Relaxed structures from a DFT study of an O vacancy near the interface of amorphous SiO2 on amorphous InGaZnO4

They can include metastable forms and reference structures, such as a clean host or a free molecule. Learned potentials proposed many of the starting structures, and made any amorphous part.

A periodic cell (Ga20In20O149Si35Zn20, charge +1, net moment 1 μB), relaxed in HSE06:
244
Lattice="11 0 0 0 11 0 0 0 26.3236" pbc="T T T"
Si 9.268 10.133 0.087
O 4.695 10.344 0.094
O 7.58 10.002 0.168
O 6.685 1.94 0.419
O 9.688 0.589 0.498
O 1.509 7.51 0.477
Zn 8.808 2.217 0.626
O 4.619 3.799 0.554
Zn 0.413 5.814 0.569
Ga 6.243 0.202 0.719
O 2.159 2.549 0.718
O 2.043 10.461 0.817
In 5.363 5.835 0.892
O 9.51 6.103 0.991
O 6.596 7.511 1.121
O 9.961 9.073 1.141
Ga 0.837 8.756 1.808
In 8.563 7.627 1.889
Zn 3.003 3.91 1.974
In 1.902 1.057 2.177
O 9.024 3.325 2.196
O 1.042 4.79 2.203
O 6.034 10.88 2.504
O 4.32 5.445 2.677
O 2.756 8.444 2.72
Zn 4.655 9.445 2.669
Ga 10.673 3.676 2.879
O 10.959 7.582 3.115
O 0.375 2.02 3.225
O 5.944 2.903 3.22
O 0.722 10.242 3.16
O 3.065 2.551 3.443
O 3.448 10.961 3.372
Zn 7.82 2.662 3.506
O 8.136 8.664 3.636
Zn 3.708 7.022 3.718
Ga 5.579 4.596 3.813
Zn 7.435 10.441 3.837
O 7.02 5.741 3.917
Zn 0.829 5.997 3.859
In 4.943 1.284 4.039
Ga 2.279 9.692 4.008
O 8.566 1.04 4.345
O 5.091 8.337 4.299
In 10.603 0.556 4.471
O 10.375 4.578 4.536
In 9.922 8.314 4.788
O 2.407 6.323 4.949
Zn 6.829 7.525 4.858
Ga 2.41 2.292 5.17
O 6.201 0.004 5.29
In 8.435 5.064 5.361
O 4.778 4.665 5.466
O 7.303 3.306 5.581
O 1.305 0.913 5.659
O 2.399 9.251 5.725
O 9.976 10.095 5.803
O 4.032 1.758 5.912
O 8.583 7.077 5.86
Zn 5.053 9.428 5.991
O 1.822 3.778 6.091
O 0.165 7.243 6.143
In 7.716 1.29 6.332
Ga 3.147 5.1 6.272
Zn 0.033 4.139 6.497
Ga 1.885 7.688 6.54
Ga 5.643 3.679 6.821
O 6.213 8.051 6.964
O 9.517 5 7.282
In 1.915 10.706 7.317
O 2.984 6.528 7.438
Ga 9.943 6.88 7.505
O 6.061 1.973 7.564
O 4.178 10.197 7.554
Ga 4.487 1.012 7.663
O 8.955 2.386 7.848
O 3.949 4.054 7.785
O 6.671 4.951 7.757
Zn 9.851 10.183 7.75
O 7.773 10.823 7.931
Ga 7.413 8.931 8.026
Zn 5.583 6.547 8.225
O 9.167 8.391 8.273
O 1.631 8.793 8.251
O 2.797 1.368 8.441
O 0.237 0.208 8.531
Ga 8.1 3.936 8.495
Ga 2.603 3.193 8.666
O 0.749 3.494 8.785
O 0.296 6.422 8.809
Zn 10.451 1.899 9.043
Ga 6.938 1.011 9.321
In 2.302 7.054 9.415
O 4.47 7.495 9.491
O 5.128 0.588 9.635
Ga 10.819 4.9 9.634
In 4.745 9.507 9.726
O 7.046 2.889 9.792
O 6.809 8.923 9.757
O 8.976 4.848 9.884
Zn 0.941 9.57 10
O 3.439 3.093 10.396
Zn 5.357 3.675 10.51
O 6.127 5.559 10.68
O 7.804 0.44 10.847
O 3.181 5.755 10.758
O 2.933 10.053 10.752
In 3.175 1.074 10.884
O 10.339 10.149 10.868
In 8.412 9.358 11.031
O 9.915 2.279 11.118
Ga 7.912 5.652 11.228
O 1.415 8 11.19
O 0.498 4.937 11.342
Ga 4.719 6.586 11.342
Zn 2.367 4.259 11.574
In 7.887 2.347 11.747
O 8.781 7.193 11.665
Ga 10.674 0.693 11.833
O 1.336 1.479 11.894
O 4.791 8.341 12.072
O 5.781 2.449 12.159
Zn 10.446 3.772 12.48
O 7.843 4.346 12.547
In 0.352 6.8 12.496
In 2.766 8.871 12.743
O 3.645 1.149 12.965
O 7.635 9.349 12.98
O 4.627 5.523 13.111
Si 5.172 1.488 13.392
O 9.974 10.948 13.408
O 5.945 0.069 13.492
O 2.445 4.104 13.503
O 2.296 6.791 13.476
Ga 5.799 9.064 13.527
O 10.261 5.434 13.64
Zn 8.545 7.711 13.606
O 10.433 8.285 13.67
O 1.4 10.052 13.766
Zn 7.909 0.056 13.876
In 1.937 1.997 13.926
O 8.275 1.96 13.933
In 6.159 4.153 13.888
Si 3.192 5.51 13.948
O 10.853 2.594 13.954
Si 10.868 9.772 14.143
O 6.63 7.595 14.446
O 4.138 9.174 14.499
O 5.277 2.471 14.637
Si 9.525 2.439 14.88
Si 9.805 5.348 15.186
O 8.697 6.538 15.421
O 9.145 3.903 15.468
O 3.48 5.579 15.527
O 6.459 5.155 15.576
Si 7.043 6.61 15.671
O 10.358 9.896 15.694
O 2.144 1.9 15.893
O 9.834 1.447 16.105
O 0.078 5.576 16.125
Si 4.118 9.637 16.069
O 5.426 10.575 16.225
O 7.922 10.776 16.406
O 2.793 10.427 16.511
Si 9.542 10.94 16.613
Si 2.491 0.925 17.099
O 4.41 3.674 17.062
Si 3.62 5.059 17.051
O 6.723 7.269 17.1
O 4.334 8.403 17.07
Si 6.535 0.156 17.222
O 6.321 1.744 17.414
Si 0.6 5.461 17.639
O 2.117 4.907 17.654
Si 5.318 7.428 17.895
O 3.791 1.358 17.983
Si 4.962 2.47 17.956
O 4.482 6.058 17.994
O 1.267 0.877 18.151
O 0.559 6.963 18.247
O 9.925 10.732 18.151
O 10.6 4.514 18.491
O 6.495 10.463 18.68
Si 10.934 0.679 19.009
O 10.1 2.041 19.249
O 5.772 8.033 19.334
O 5.325 3.04 19.432
O 2.579 8.078 19.565
Si 1.133 7.361 19.691
Si 10.343 3.542 19.756
Si 5.87 9.572 19.872
O 4.332 9.925 20.256
O 0.291 0.01 20.421
O 3.11 4.012 20.435
O 1.311 6.008 20.542
O 0.151 8.382 20.466
O 0.647 3.492 20.695
Si 4.687 3.83 20.671
O 9.102 4.066 20.676
Si 3.32 8.801 20.815
O 5.273 5.332 20.864
Si 1.757 4.567 21.085
O 6.696 9.788 21.232
Si 0.606 9.704 21.299
O 4.042 7.642 21.699
O 2.177 9.557 21.67
O 4.931 3 22.032
Si 5.008 6.397 22.049
Si 8.801 3.97 22.261
O 6.46 6.97 22.418
O 7.51 3.055 22.535
O 1.899 4.733 22.677
O 10.823 9.81 22.687
Si 6.742 10.381 22.754
O 6.064 0.843 22.867
O 8.884 8.059 22.855
Si 6.088 2.438 22.996
O 10.124 3.431 23.012
O 8.531 5.43 22.967
O 8.325 10.624 23.041
Si 7.843 6.889 23.201
O 4.352 5.575 23.312
Si 9.423 9.504 23.383
O 6.087 9.394 23.83
Si 2.902 5.08 23.874
O 5.753 2.892 24.519
Si 10.532 3.469 24.579
O 2.342 6.369 24.698
O 0.702 2.39 24.843
O 2.943 3.721 24.773
O 7.566 6.925 24.812
O 9.672 9.516 24.973
O 2.94 0.944 25.132
O 2.797 9.12 25.078
O 10.857 4.963 25.167
O 9.106 3.209 25.343
Si 2.219 2.403 25.422
In 8.678 5.298 25.648
In 6.172 8.465 25.603
Si 2.724 7.599 25.679
Si 3.106 10.503 25.903
Si 5.92 3.247 26.082
O 4.277 7.307 26.153
O 6.845 4.587 26.306

A periodic cell (Ga40In40O299Si70Zn40, charge +2), relaxed in HSE06:
489
Lattice="11 11 0 -11 11 0 0 0 26.3236" pbc="T T T"
O -4.174 15.604 0.021
O -3.51 9.978 0.074
Si -1.842 10.085 0.065
Si 9.322 10.108 0.114
O -6.305 10.334 0.055
O 7.628 9.958 0.206
O -4.334 12.936 0.428
O -1.408 11.523 0.504
O 9.735 11.576 0.473
O 6.723 12.912 0.458
O -6.405 14.797 0.543
O 1.538 18.495 0.511
Zn -2.159 2.193 0.611
Zn 0.402 5.751 0.574
O 1.457 7.573 0.567
O 4.664 14.763 0.551
Zn 0.348 16.858 0.641
O 2.141 2.51 0.734
Ga -4.783 11.195 0.707
Zn -2.183 13.198 0.665
O 2.218 13.641 0.696
O -8.931 10.447 0.821
Ga 6.296 11.174 0.767
In -5.652 5.791 0.851
In 5.325 5.843 0.89
O -1.512 6.081 0.931
O 2.258 10.601 0.851
O -1.58 17.132 0.969
O -4.464 7.481 1.119
O -1.239 9.01 1.168
O -1.001 20.064 1.187
O 6.429 7.662 1.296
Ga 0.501 8.648 1.814
In -2.553 7.463 1.941
In -2.463 18.679 1.853
Ga 0.964 19.741 1.9
Zn 3.033 3.856 1.979
Zn 2.958 15.003 1.993
O -1.954 3.247 2.211
O 1.056 4.742 2.182
In -9.09 12.011 2.207
In 2.062 12.153 2.167
O -1.957 14.294 2.243
O 0.987 15.755 2.211
O 6.061 10.694 2.519
O -4.905 10.8 2.484
Zn 5.237 8.865 2.569
O 4.408 5.37 2.699
O 3.318 8.364 2.667
Zn -6.329 9.38 2.712
O 4.351 16.412 2.67
O -8.219 8.47 2.818
Ga -0.306 3.613 2.875
Ga -0.271 14.537 2.892
O 0.304 12.804 3.019
O -0.149 7.413 3.097
O 0.825 9.965 3.107
O 0.065 18.47 3.084
O -10.224 10.239 3.169
O -4.977 13.818 3.195
O 0.463 2.019 3.322
O -7.451 10.927 3.339
O 5.961 13.759 3.254
O -7.842 13.502 3.425
O 3.335 11.163 3.542
Zn -3.113 13.533 3.54
Zn 7.86 13.516 3.51
O 2.933 13.743 3.493
O -2.856 8.552 3.672
O 8.208 8.554 3.676
Zn 3.713 18.007 3.742
Zn 3.848 6.903 3.845
Ga 2.54 9.558 3.789
Zn -3.537 10.335 3.833
Ga -5.346 15.497 3.821
Ga 5.575 15.478 3.779
O -3.965 5.616 3.91
Zn 0.83 5.899 3.888
Zn 7.525 10.326 3.889
Zn 0.872 16.885 3.928
In -5.975 12.219 4.02
O -3.872 16.587 3.956
Ga -8.703 9.832 4.15
In 5.086 12.075 4.096
O -5.83 8.241 4.307
O 8.613 11.877 4.267
O 5.303 8.128 4.449
In -0.289 11.381 4.378
O -2.349 11.898 4.356
O -0.64 4.566 4.482
O -0.487 15.333 4.62
In -0.304 0.64 4.683
In -0.952 19.2 4.727
In -1.076 8.178 4.82
O 2.419 6.248 4.92
Zn -4.159 7.4 4.914
O 2.507 17.118 4.939
Zn 6.973 7.327 5.005
Ga -8.429 13.237 5.172
Ga 2.521 13.218 5.192
O -4.766 10.917 5.278
O 6.296 10.869 5.327
In -2.455 15.879 5.35
In -2.561 4.959 5.399
O -9.22 11.579 5.437
O -6.205 15.639 5.45
O 4.849 15.521 5.474
O 2.378 9.195 5.574
O -3.638 14.151 5.555
O 7.375 14.176 5.598
O -8.332 9.031 5.715
O 1.242 11.994 5.67
O -0.547 20.88 5.747
O -0.9 9.977 5.765
O -2.25 17.914 5.812
O -2.417 6.955 5.872
O 4.156 12.714 5.899
O -6.739 12.891 5.934
Zn -5.961 9.312 6.01
Zn 5.233 9.295 6.047
O 1.838 3.664 6.06
O 0.19 7.133 6.132
O 0.288 18.024 6.059
O -0.82 1.892 6.332
Zn -0.093 3.703 6.291
Ga 3.131 5.028 6.276
In -3.254 12.167 6.325
Ga 3.28 16.023 6.299
In 8.012 12.259 6.388
O 2.015 14.621 6.4
Ga 1.913 7.652 6.475
Ga 1.962 18.555 6.547
Zn 0.14 14.959 6.607
Ga -5.414 14.552 6.782
Ga 5.759 14.563 6.803
O 6.365 7.892 7.033
O -4.757 7.997 7.019
In 1.909 10.625 7.186
O -1.466 4.825 7.305
In -8.933 10.534 7.295
O -1.455 15.83 7.268
O 3.001 6.495 7.398
Ga -0.954 17.705 7.435
Ga -0.984 6.702 7.522
O 4.272 10.085 7.525
O 3.106 17.424 7.452
O -6.762 10.183 7.558
O 8.142 10.575 7.634
Ga 4.552 11.907 7.644
O 6.161 12.842 7.552
O -4.856 12.89 7.617
Zn -0.955 20.926 7.643
O -4.299 4.956 7.681
Zn -1.087 10.021 7.714
Ga -6.457 11.981 7.724
O -4.342 15.828 7.708
O 3.933 4.007 7.786
O -3.145 10.716 7.894
O 4.135 14.911 7.941
Ga 7.589 8.839 7.999
O -2.156 13.233 7.98
Ga -3.535 8.866 8.06
O -1.79 8.252 8.231
O 1.641 8.747 8.166
O 2.801 12.234 8.246
O 1.635 19.646 8.191
Zn 5.664 6.459 8.3
O -1.693 19.173 8.262
Zn -0.508 1.754 8.352
Zn -5.304 6.605 8.406
O -8.175 12.328 8.376
O 8.567 13.247 8.43
Ga 2.509 14.028 8.434
O -10.618 11.034 8.462
O 0.25 11.104 8.494
Ga -2.928 14.871 8.508
Ga 2.579 3.131 8.649
Ga -2.959 4.037 8.627
O 0.635 14.322 8.698
O 0.429 17.201 8.699
O 0.728 3.338 8.827
O 0.35 6.284 8.814
Zn -0.611 12.734 9.098
Ga -4 12.056 9.279
Ga 6.896 12.445 9.34
In 2.321 7.033 9.375
In 2.332 17.982 9.41
O 4.513 7.513 9.475
O -6.619 7.61 9.521
O 5.125 11.641 9.603
Ga -0.177 15.764 9.6
Ga -0.165 4.763 9.659
O 6.899 9 9.7
In 4.809 9.532 9.668
O -5.828 11.588 9.658
O -4.134 8.923 9.793
O -3.983 13.921 9.847
O -2.009 4.93 9.939
In -6.202 9.553 9.868
O 6.697 14.258 9.908
Zn 4.916 15.083 9.878
O -2.013 15.815 9.856
Zn 0.997 9.622 9.96
Zn 0.929 20.611 9.988
O 3.193 13.998 10.251
O -7.578 14.076 10.385
O -4.751 5.989 10.46
Zn -5.664 14.695 10.531
O -4.827 16.616 10.636
O 3.46 16.555 10.584
O 3.241 5.742 10.709
O 2.965 10.067 10.708
O -8.12 10.096 10.775
O 10.325 10.329 10.84
O -3.154 11.47 10.805
O 7.69 11.703 10.817
O -0.606 10.19 10.891
In 3.251 12.072 10.942
In 8.36 9.718 10.953
In -7.898 12.104 10.951
O 1.421 8.017 11.13
In -2.538 9.417 11.066
O 1.39 18.969 11.099
Ga -3.078 5.8 11.239
O -1.065 13.273 11.157
Ga -3.039 16.632 11.225
Ga 4.744 6.627 11.319
O 0.543 15.93 11.281
O -1.231 2.479 11.422
O 0.525 4.956 11.356
Ga -6.228 6.667 11.357
Zn 2.389 15.235 11.513
Zn 2.377 4.29 11.564
O -2.072 7.272 11.698
O -2.052 18.089 11.698
Ga -0.406 0.881 11.841
In -3.112 13.353 11.771
In 7.749 13.603 11.816
O 1.29 1.597 11.938
Ga -0.285 11.704 11.909
O 1.37 12.481 11.951
O -6.238 8.434 12.066
O 4.798 8.381 12.064
O -5.239 13.461 12.168
O 5.738 13.461 12.345
In 0.262 6.86 12.414
In 0.154 17.85 12.355
Zn -0.431 14.754 12.488
Zn -0.474 3.823 12.604
O -3.373 4.586 12.589
O -3.195 15.35 12.55
In 2.755 8.873 12.723
In -8.302 8.876 12.755
O 7.616 9.431 12.853
O -3.376 9.383 12.989
O 3.656 12.056 13.029
O -7.38 12.179 13.011
O 4.627 5.57 13.088
O 4.578 16.645 13.087
O 2.27 6.813 13.423
O -1.036 10.94 13.445
O 9.941 11.014 13.399
Si -5.844 12.52 13.409
O 2.462 15.12 13.444
O 2.212 17.813 13.38
O 2.463 4.132 13.495
Ga -5.227 9.119 13.546
Ga 5.787 9.13 13.523
O -5.067 11.099 13.502
Si 5.149 12.48 13.527
Zn -2.479 18.81 13.514
Zn -2.454 7.765 13.647
O 5.969 11.08 13.646
O -0.676 16.406 13.628
O -0.758 5.48 13.659
O -0.553 8.294 13.738
O -0.589 19.351 13.65
O -9.627 10.105 13.753
O 1.401 10.06 13.765
Si 3.183 5.556 13.922
Zn -3.102 11.065 13.947
Zn 7.931 11.146 13.851
O -2.722 12.964 13.934
In -4.857 15.191 13.89
In 5.982 15.163 13.907
Si 3.125 16.567 13.901
In 1.922 2.053 13.985
In 1.975 13.003 13.956
O 8.245 13.061 14.016
O -0.134 13.58 13.976
O -0.125 2.651 14.113
Si -0.163 20.837 14.129
Si -0.119 9.784 14.186
O -4.41 7.642 14.44
O 6.681 7.705 14.42
O -6.903 9.208 14.502
O 4.116 9.189 14.504
O -5.713 13.502 14.652
O 5.113 13.481 14.765
Si -1.478 13.463 14.881
Si -1.501 2.508 14.966
Si -1.215 5.411 15.207
Si -1.198 16.37 15.152
O -2.349 6.585 15.417
O -1.876 14.931 15.438
O -2.299 17.567 15.366
O -1.866 3.979 15.546
O 3.474 5.619 15.504
O -4.575 16.253 15.541
O 3.407 16.594 15.488
O -4.614 5.193 15.564
Si -3.94 17.687 15.636
Si -4.007 6.637 15.654
O -0.616 9.941 15.742
O -0.658 20.966 15.686
O 2.081 12.929 15.929
O -8.849 12.961 15.951
O 0.057 5.67 16.143
Si -6.909 9.685 16.068
Si 4.081 9.655 16.073
O -1.191 12.491 16.13
O 0.043 16.596 16.134
O -1.221 1.502 16.19
O -5.593 10.62 16.209
O 5.387 10.585 16.265
O -3.09 10.808 16.378
O 7.9 10.786 16.428
O -8.226 10.478 16.522
O 2.76 10.456 16.519
Si -1.468 10.982 16.631
Si 9.515 10.975 16.637
Si 3.623 5.093 17.026
O -6.599 14.698 17.047
Si 3.572 16.091 17.026
O -4.314 7.299 17.087
O 6.718 7.346 17.063
O 4.287 8.412 17.068
O -6.687 8.46 17.074
Si 2.453 11.948 17.123
Si -8.517 11.965 17.14
O 4.376 14.717 17.082
Si -4.479 11.189 17.209
Si 6.513 11.179 17.23
O -4.687 12.775 17.425
O 6.292 12.769 17.404
O 2.121 4.954 17.637
Si 0.604 5.511 17.643
O 2.078 15.925 17.645
Si 0.565 16.49 17.643
Si -5.714 7.464 17.883
Si 5.313 7.461 17.871
Si 4.936 13.496 17.948
O 4.506 6.074 17.971
O -7.209 12.389 18.018
O 3.758 12.39 17.992
Si -6.046 13.509 17.962
O 4.425 17.109 17.958
O 9.919 10.749 18.17
O -1.131 10.793 18.182
O -9.732 11.896 18.201
O 1.232 11.895 18.186
O 0.552 17.999 18.236
O 0.576 7.003 18.274
O -0.385 4.55 18.496
O -0.44 15.568 18.523
O -4.505 10.476 18.656
O 6.49 10.504 18.696
Si -0.083 0.699 19.034
Si -0.109 11.727 19.042
O -0.902 2.074 19.27
O -5.251 8.057 19.325
O 5.762 8.059 19.315
O -0.937 13.095 19.289
O 5.321 14.043 19.43
O -5.69 14.102 19.432
O 2.581 19.131 19.543
O 2.596 8.128 19.592
Si 1.156 7.398 19.712
Si 1.148 18.388 19.672
Si -0.66 3.582 19.759
Si -0.691 14.6 19.791
Si -5.132 9.598 19.857
Si 5.887 9.588 19.873
O -6.663 9.97 20.251
O 4.365 9.959 20.306
O 3.094 14.96 20.437
O 3.084 3.99 20.508
O 0.166 8.413 20.488
O -10.754 11.022 20.453
O 0.237 11.048 20.455
O 1.366 17.027 20.5
O 0.159 19.385 20.469
O 1.349 6.046 20.56
O 0.624 3.542 20.723
O -1.904 4.114 20.677
O 0.62 14.534 20.716
Si 4.675 14.824 20.668
Si -6.33 14.852 20.695
O -1.906 15.148 20.745
Si -7.679 8.845 20.799
Si 3.325 8.854 20.846
O 5.219 16.345 20.831
O 5.206 5.369 20.898
Si 1.742 4.601 21.128
Si 1.764 15.583 21.07
O -4.294 9.822 21.21
O 6.757 9.772 21.212
Si 0.597 9.743 21.317
Si 0.598 20.71 21.305
O -6.952 7.682 21.675
O 4.024 7.691 21.748
O -8.824 9.593 21.659
O 2.174 9.629 21.677
Si -5.998 6.425 22.009
O -6.035 14.014 22.04
O 4.947 14.022 22.044
Si 4.957 6.423 22.094
Si -2.195 3.973 22.26
O -4.519 6.959 22.339
Si -2.2 14.999 22.329
O 6.43 6.944 22.46
O 7.523 14.047 22.518
O -3.462 14.039 22.568
O 1.848 4.797 22.724
O -0.183 9.814 22.712
Si -4.274 10.372 22.749
Si 6.774 10.373 22.728
O 1.909 15.774 22.658
O -0.173 20.762 22.704
O 6.086 11.831 22.819
O -2.108 8.035 22.851
O -4.932 11.842 22.899
O -2.141 19.03 22.925
O -0.872 3.426 23.003
O -2.478 5.415 23.019
Si -4.897 13.438 23.013
Si 6.105 13.424 22.984
O -2.693 10.593 23.075
O 8.349 10.611 23.067
O -0.862 14.479 23.061
O -2.53 16.419 23.133
Si -3.178 6.889 23.188
O 4.364 16.632 23.298
Si -3.222 17.908 23.294
O 4.288 5.621 23.365
Si -1.583 9.479 23.394
Si 9.434 9.478 23.417
O -4.957 9.354 23.776
O 6.109 9.367 23.777
Si 2.913 16.126 23.848
Si 2.842 5.122 23.936
O 5.804 13.84 24.525
O -5.236 13.918 24.529
Si -0.467 3.443 24.569
Si -0.443 14.485 24.627
O 2.99 14.773 24.744
O 2.317 17.399 24.668
O 0.695 2.361 24.839
O 2.896 3.743 24.806
O 2.288 6.394 24.81
O -3.494 6.929 24.79
O 0.75 13.425 24.854
O -3.531 17.968 24.904
O -1.338 9.457 24.989
O -1.292 20.48 25
O -8.215 9.118 25.072
O 2.795 9.162 25.129
O -8.06 11.946 25.127
O 3.017 12.011 25.091
O -0.134 4.937 25.159
O -0.152 15.981 25.225
O -1.894 3.188 25.326
Si 2.204 2.393 25.438
Si 2.281 13.456 25.408
O -1.868 14.189 25.387
In -2.327 5.291 25.567
In -4.899 8.456 25.575
In 6.089 8.546 25.603
In -2.343 16.279 25.619
Si 2.707 18.599 25.673
Si 2.687 7.657 25.759
Si -7.897 10.502 25.892
Si 3.201 10.576 25.884
O -6.737 7.285 26.131
Si -5.089 14.249 26.098
Si 5.965 14.211 26.085
O 4.255 7.325 26.173
O 4.83 10.373 26.25
O -4.122 4.563 26.296
